Relaxed surfaces of Tc3NiP4 (Pm)

Miller indices refer to the conventional cell with roughly a = 5.6 Å, b = 3.1 Å, c = 6.1 Å, beta = 91.0°. A slab's termination, or an adsorbate's site, needn't be the most stable one. Unless it was free, the lattice is the bulk crystal's, which may come from another functional.

A (011) slab (4 Ni, 16 P and 12 Tc atoms), relaxed in r2SCAN with the first 16 atoms held:
32
Lattice="5.5496 0 0 0.0256 6.8714 0 0 0 24.5349" pbc="T T F"
P 4.475 2.008 6.038
P 3.802 5.48 5.963
Ni 2.739 3.484 6.92
Tc 5.534 6.793 6.894
Tc 2.802 0.586 7.097
Tc 5.397 3.989 7.076
P 1.043 2.025 7.533
P 1.721 5.414 7.632
P 3.816 4.038 8.746
P 4.444 0.654 8.772
Ni 2.77 2.178 9.547
Tc 0.021 5.451 9.465
Tc 5.529 2.584 9.754
Tc 2.804 6.089 9.789
P 1.05 0.597 10.491
P 1.689 4.076 10.513
P 3.809 2.602 11.508
P 4.469 6.113 11.548
Tc 5.56 4.043 12.247
Ni 2.749 0.738 12.348
Tc 5.49 1.185 12.528
Tc 2.819 4.646 12.495
P 1.694 2.65 13.228
P 1.115 6.065 13.235
P 3.791 1.142 14.422
P 4.484 4.695 14.476
Tc 0.043 2.636 14.907
Ni 2.75 6.137 14.944
Tc 2.772 3.25 15.129
Tc 0.072 6.693 15.157
P 1.778 1.188 16.005
P 1.018 4.618 15.957

A (011) slab with N added as an adsorbate (1 N, 8 Ni, 32 P and 24 Tc atoms), relaxed in r2SCAN with the first 32 atoms held:
65
Lattice="-5.5241 6.8714 0 -5.5752 -6.8714 0 0 0 24.5349" pbc="T T F"
P -4.586 -2.254 6.045
P -9.323 1.186 6.007
P -3.773 1.186 6.007
P -4.56 4.617 6.045
Tc -5.521 -0.173 6.848
Tc -5.495 6.698 6.848
Tc -8.335 3.259 6.858
Tc -2.786 3.259 6.858
Tc -5.544 -4.228 7.098
Ni -8.39 -0.713 7.057
Ni -2.84 -0.713 7.057
Tc -5.519 2.643 7.098
P -6.663 -2.165 7.553
P -7.316 1.152 7.61
P -1.766 1.152 7.61
P -6.638 4.706 7.553
P -3.886 -4.207 8.746
P -3.86 2.665 8.746
P -10.049 -0.814 8.768
P -4.499 -0.814 8.768
Tc -5.596 -5.699 9.505
Tc -8.321 -2.194 9.47
Tc -2.772 -2.194 9.47
Tc -5.571 1.173 9.505
Ni -8.329 0.766 9.711
Ni -2.78 0.766 9.711
Tc -5.555 -2.832 9.794
Tc -5.529 4.039 9.794
P -7.308 -4.245 10.513
P -6.655 -0.758 10.486
P -1.105 -0.758 10.486
P -7.283 2.626 10.513
P -3.857 -2.796 11.509
P -10.005 0.61 11.541
P -3.839 4.074 11.497
P -4.471 0.603 11.555
Tc -5.608 -4.255 12.231
Tc -8.296 -0.811 12.27
Tc -2.748 -0.818 12.269
Tc -5.58 2.608 12.269
Tc -5.507 -1.399 12.546
Ni -8.359 2.168 12.479
Ni -2.8 2.18 12.475
Tc -5.48 5.459 12.525
P -7.288 -2.814 13.234
P -1.117 0.677 13.216
P -6.686 0.68 13.278
P -7.241 4.049 13.286
P -4.612 -4.831 14.378
P -9.373 -1.477 14.386
P -3.856 -1.414 14.404
P -4.405 2.068 14.382
Tc -5.719 -2.859 14.918
Tc -2.7 0.594 14.916
Tc -8.348 0.656 14.979
Tc -5.637 4.035 14.965
Ni -8.357 -3.369 15.082
Ni -2.879 -3.382 15.15
Tc -5.495 6.835 15.088
Tc -5.546 -0.033 15.153
P -6.619 -4.842 15.957
N -7.58 2.046 16.042
P -7.251 -1.31 16.067
P -1.69 -1.336 16.074
P -5.948 2.052 16.34

A (011) slab with N added as an adsorbate (1 N, 8 Ni, 32 P and 24 Tc atoms), relaxed in r2SCAN with the first 32 atoms held:
65
Lattice="-5.5241 6.8714 0 -5.5752 -6.8714 0 0 0 24.5349" pbc="T T F"
P -4.586 -2.254 6.045
P -9.323 1.186 6.007
P -3.773 1.186 6.007
P -4.56 4.617 6.045
Tc -5.521 -0.173 6.848
Tc -5.495 6.698 6.848
Tc -8.335 3.259 6.858
Tc -2.786 3.259 6.858
Tc -5.544 -4.228 7.098
Ni -8.39 -0.713 7.057
Ni -2.84 -0.713 7.057
Tc -5.519 2.643 7.098
P -6.663 -2.165 7.553
P -7.316 1.152 7.61
P -1.766 1.152 7.61
P -6.638 4.706 7.553
P -3.886 -4.207 8.746
P -3.86 2.665 8.746
P -10.049 -0.814 8.768
P -4.499 -0.814 8.768
Tc -5.596 -5.699 9.505
Tc -8.321 -2.194 9.47
Tc -2.772 -2.194 9.47
Tc -5.571 1.173 9.505
Ni -8.329 0.766 9.711
Ni -2.78 0.766 9.711
Tc -5.555 -2.832 9.794
Tc -5.529 4.039 9.794
P -7.308 -4.245 10.513
P -6.655 -0.758 10.486
P -1.105 -0.758 10.486
P -7.283 2.626 10.513
P -3.867 -2.813 11.506
P -3.828 4.067 11.504
P -10.015 0.61 11.551
P -4.461 0.61 11.552
Tc -5.572 2.6 12.245
Tc -5.612 -4.284 12.288
Tc -8.306 -0.8 12.256
Tc -2.761 -0.813 12.255
Tc -5.508 -1.419 12.535
Ni -8.35 2.182 12.465
Ni -2.803 2.164 12.465
Tc -5.496 5.441 12.479
P -7.3 -2.814 13.229
P -1.126 0.634 13.221
P -6.682 0.679 13.235
P -7.252 4.048 13.221
P -3.84 -1.463 14.366
P -9.48 -1.383 14.387
P -4.522 -4.843 14.501
P -4.489 2.049 14.461
Tc -5.752 -2.858 14.92
Tc -8.258 0.631 14.935
Tc -5.711 4.031 14.927
Tc -2.634 0.592 14.973
Ni -2.868 3.518 15.044
Ni -2.846 -3.398 15.058
Tc -5.521 -0.047 15.093
Tc -11.015 -0.045 15.71
P -6.619 2.045 15.94
P -6.805 -4.711 15.964
P -1.882 -1.463 16.03
P -7.23 -1.319 16.068
N -10.433 0.028 17.226

A (011) slab (8 Ni, 32 P and 24 Tc atoms), relaxed in r2SCAN with the first 32 atoms held:
64
Lattice="-5.5241 6.8714 0 -5.5752 -6.8714 0 0 0 24.5349" pbc="T T F"
P -4.586 -2.254 6.045
P -9.323 1.186 6.007
P -3.773 1.186 6.007
P -4.56 4.617 6.045
Tc -5.521 -0.173 6.848
Tc -5.495 6.698 6.848
Tc -8.335 3.259 6.858
Tc -2.786 3.259 6.858
Tc -5.544 -4.228 7.098
Ni -8.39 -0.713 7.057
Ni -2.84 -0.713 7.057
Tc -5.519 2.643 7.098
P -6.663 -2.165 7.553
P -7.316 1.152 7.61
P -1.766 1.152 7.61
P -6.638 4.706 7.553
P -3.886 -4.207 8.746
P -3.86 2.665 8.746
P -10.049 -0.814 8.768
P -4.499 -0.814 8.768
Tc -5.596 -5.699 9.505
Tc -8.321 -2.194 9.47
Tc -2.772 -2.194 9.47
Tc -5.571 1.173 9.505
Ni -8.329 0.766 9.711
Ni -2.78 0.766 9.711
Tc -5.555 -2.832 9.794
Tc -5.529 4.039 9.794
P -7.308 -4.245 10.513
P -6.655 -0.758 10.486
P -1.105 -0.758 10.486
P -7.283 2.626 10.513
P -3.862 -2.8 11.505
P -3.837 4.072 11.506
P -10.02 0.612 11.558
P -4.468 0.614 11.558
Tc -5.611 -4.261 12.239
Tc -5.586 2.61 12.241
Tc -8.312 -0.812 12.268
Tc -2.763 -0.813 12.268
Tc -5.52 -1.406 12.535
Ni -8.359 2.172 12.47
Ni -2.81 2.171 12.468
Tc -5.494 5.466 12.535
P -7.288 -2.826 13.239
P -6.683 0.683 13.22
P -1.134 0.684 13.219
P -7.263 4.046 13.24
P -9.391 -1.45 14.405
P -3.844 -1.449 14.404
P -4.53 -4.827 14.485
P -4.506 2.044 14.487
Tc -5.724 -2.861 14.928
Tc -8.299 0.596 14.916
Tc -2.749 0.598 14.916
Tc -5.698 4.01 14.929
Ni -8.376 -3.382 15.081
Ni -2.824 -3.383 15.082
Tc -5.592 -0.052 15.099
Tc -5.564 6.82 15.096
P -6.647 -4.849 15.972
P -7.311 -1.376 16.046
P -1.76 -1.371 16.047
P -6.621 2.023 15.974

A (011) slab with O added as an adsorbate (8 Ni, 1 O, 32 P and 24 Tc atoms), relaxed in r2SCAN with the first 32 atoms held:
65
Lattice="-5.5241 6.8714 0 -5.5752 -6.8714 0 0 0 24.5349" pbc="T T F"
P -6.65 -4.863 6.038
P -7.323 -1.392 5.963
P -1.774 -1.392 5.963
P -6.624 2.008 6.038
Ni -2.837 -3.387 6.92
Tc -5.591 -0.078 6.894
Ni -2.811 3.484 6.92
Tc -5.566 6.793 6.894
Tc -5.728 -2.883 7.076
Tc -8.297 0.586 7.097
Tc -2.748 0.586 7.097
Tc -5.702 3.989 7.076
P -4.533 -4.846 7.533
P -4.507 2.025 7.533
P -9.404 -1.457 7.632
P -3.854 -1.457 7.632
P -7.308 -2.834 8.746
P -7.283 4.038 8.746
P -6.655 0.654 8.772
P -1.105 0.654 8.772
Tc -5.555 -1.421 9.465
Ni -8.329 2.178 9.547
Ni -2.78 2.178 9.547
Tc -5.529 5.451 9.465
Tc -5.596 -4.287 9.754
Tc -8.321 -0.782 9.789
Tc -2.772 -0.782 9.789
Tc -5.571 2.584 9.754
P -3.886 -2.795 10.513
P -10.049 0.597 10.491
P -4.499 0.597 10.491
P -3.86 4.076 10.513
P -7.321 -4.263 11.511
P -1.11 -0.757 11.544
P -7.284 2.602 11.506
P -6.659 -0.759 11.552
Tc -5.562 -2.835 12.241
Ni -8.348 0.742 12.337
Tc -5.534 4.044 12.261
Ni -2.8 0.746 12.365
Tc -5.635 -5.681 12.514
Tc -8.311 -2.22 12.501
Tc -2.753 -2.224 12.493
Tc -5.604 1.181 12.544
P -3.876 -4.223 13.224
P -10.024 -0.794 13.237
P -4.46 -0.817 13.239
P -3.844 2.652 13.248
P -7.304 1.128 14.413
P -1.737 1.112 14.432
P -6.617 4.693 14.434
P -6.636 -2.2 14.464
Tc -5.521 -4.254 14.904
Ni -8.365 -0.755 14.948
Ni -2.831 -0.747 14.94
Tc -5.515 2.616 14.903
Tc -8.315 3.233 15.126
Tc -5.51 -0.205 15.162
Tc -2.771 3.225 15.184
Tc -5.469 6.685 15.201
P -4.441 4.63 15.88
P -4.575 -2.286 15.96
P -9.278 1.177 15.999
P -3.787 1.175 15.989
O -5.157 5.332 17.046

A (011) slab with O added as an adsorbate (8 Ni, 1 O, 32 P and 24 Tc atoms), relaxed in r2SCAN with the first 32 atoms held:
65
Lattice="-5.5241 6.8714 0 -5.5752 -6.8714 0 0 0 24.5349" pbc="T T F"
P -4.586 -2.254 6.045
P -9.323 1.186 6.007
P -3.773 1.186 6.007
P -4.56 4.617 6.045
Tc -5.521 -0.173 6.848
Tc -5.495 6.698 6.848
Tc -8.335 3.259 6.858
Tc -2.786 3.259 6.858
Tc -5.544 -4.228 7.098
Ni -8.39 -0.713 7.057
Ni -2.84 -0.713 7.057
Tc -5.519 2.643 7.098
P -6.663 -2.165 7.553
P -7.316 1.152 7.61
P -1.766 1.152 7.61
P -6.638 4.706 7.553
P -3.886 -4.207 8.746
P -3.86 2.665 8.746
P -10.049 -0.814 8.768
P -4.499 -0.814 8.768
Tc -5.596 -5.699 9.505
Tc -8.321 -2.194 9.47
Tc -2.772 -2.194 9.47
Tc -5.571 1.173 9.505
Ni -8.329 0.766 9.711
Ni -2.78 0.766 9.711
Tc -5.555 -2.832 9.794
Tc -5.529 4.039 9.794
P -7.308 -4.245 10.513
P -6.655 -0.758 10.486
P -1.105 -0.758 10.486
P -7.283 2.626 10.513
P -3.854 -2.796 11.509
P -3.838 4.074 11.503
P -10.012 0.61 11.553
P -4.475 0.608 11.554
Tc -5.601 -4.258 12.244
Tc -8.306 -0.81 12.268
Tc -2.757 -0.807 12.264
Tc -5.583 2.616 12.259
Tc -5.519 -1.402 12.535
Ni -8.358 2.171 12.49
Ni -2.799 2.179 12.477
Tc -5.489 5.471 12.545
P -7.28 -2.816 13.244
P -1.121 0.679 13.216
P -6.694 0.68 13.251
P -7.263 4.048 13.279
P -4.576 -4.843 14.42
P -9.38 -1.459 14.383
P -3.856 -1.428 14.391
P -4.422 2.06 14.379
Tc -5.713 -2.854 14.936
Tc -8.329 0.542 14.938
Tc -2.723 0.59 14.909
Tc -5.667 3.993 14.961
Ni -8.366 -3.389 15.073
Ni -2.852 -3.282 15.12
Tc -5.551 6.811 15.102
Tc -5.595 -0.009 15.154
P -6.64 -4.835 15.952
P -1.736 -1.357 16.066
P -7.273 -1.349 16.077
P -6.232 2.043 16.189
O -7.85 2.039 16.367

A (011) slab with O added as an adsorbate (8 Ni, 1 O, 32 P and 24 Tc atoms), relaxed in r2SCAN with the first 32 atoms held:
65
Lattice="-5.5241 6.8714 0 -5.5752 -6.8714 0 0 0 24.5349" pbc="T T F"
P -4.586 -2.254 6.045
P -9.323 1.186 6.007
P -3.773 1.186 6.007
P -4.56 4.617 6.045
Tc -5.521 -0.173 6.848
Tc -5.495 6.698 6.848
Tc -8.335 3.259 6.858
Tc -2.786 3.259 6.858
Tc -5.544 -4.228 7.098
Ni -8.39 -0.713 7.057
Ni -2.84 -0.713 7.057
Tc -5.519 2.643 7.098
P -6.663 -2.165 7.553
P -7.316 1.152 7.61
P -1.766 1.152 7.61
P -6.638 4.706 7.553
P -3.886 -4.207 8.746
P -3.86 2.665 8.746
P -10.049 -0.814 8.768
P -4.499 -0.814 8.768
Tc -5.596 -5.699 9.505
Tc -8.321 -2.194 9.47
Tc -2.772 -2.194 9.47
Tc -5.571 1.173 9.505
Ni -8.329 0.766 9.711
Ni -2.78 0.766 9.711
Tc -5.555 -2.832 9.794
Tc -5.529 4.039 9.794
P -7.308 -4.245 10.513
P -6.655 -0.758 10.486
P -1.105 -0.758 10.486
P -7.283 2.626 10.513
P -3.865 -2.799 11.503
P -3.83 4.063 11.504
P -10.016 0.606 11.55
P -4.463 0.609 11.558
Tc -5.585 2.605 12.238
Tc -5.608 -4.265 12.25
Tc -8.309 -0.815 12.273
Tc -2.758 -0.821 12.271
Tc -5.521 -1.404 12.547
Ni -8.363 2.176 12.48
Ni -2.805 2.166 12.467
Tc -5.491 5.457 12.511
P -6.676 0.685 13.223
P -1.1 0.66 13.234
P -7.257 4.046 13.24
P -7.299 -2.833 13.254
P -4.481 -4.812 14.412
P -3.842 -1.464 14.399
P -9.425 -1.413 14.397
P -4.518 2.06 14.472
Tc -5.735 -2.866 14.936
Tc -8.272 0.595 14.915
Tc -2.752 0.592 14.911
Tc -5.704 4.036 14.937
Ni -2.827 -3.382 15.085
Tc -5.564 -0.047 15.095
Ni -2.835 3.503 15.11
Tc -0.034 -0.034 15.207
P -6.711 -4.816 15.936
P -1.781 -1.339 16.05
P -6.601 2.041 15.966
P -7.289 -1.337 16.062
O -5.863 -5.625 16.967
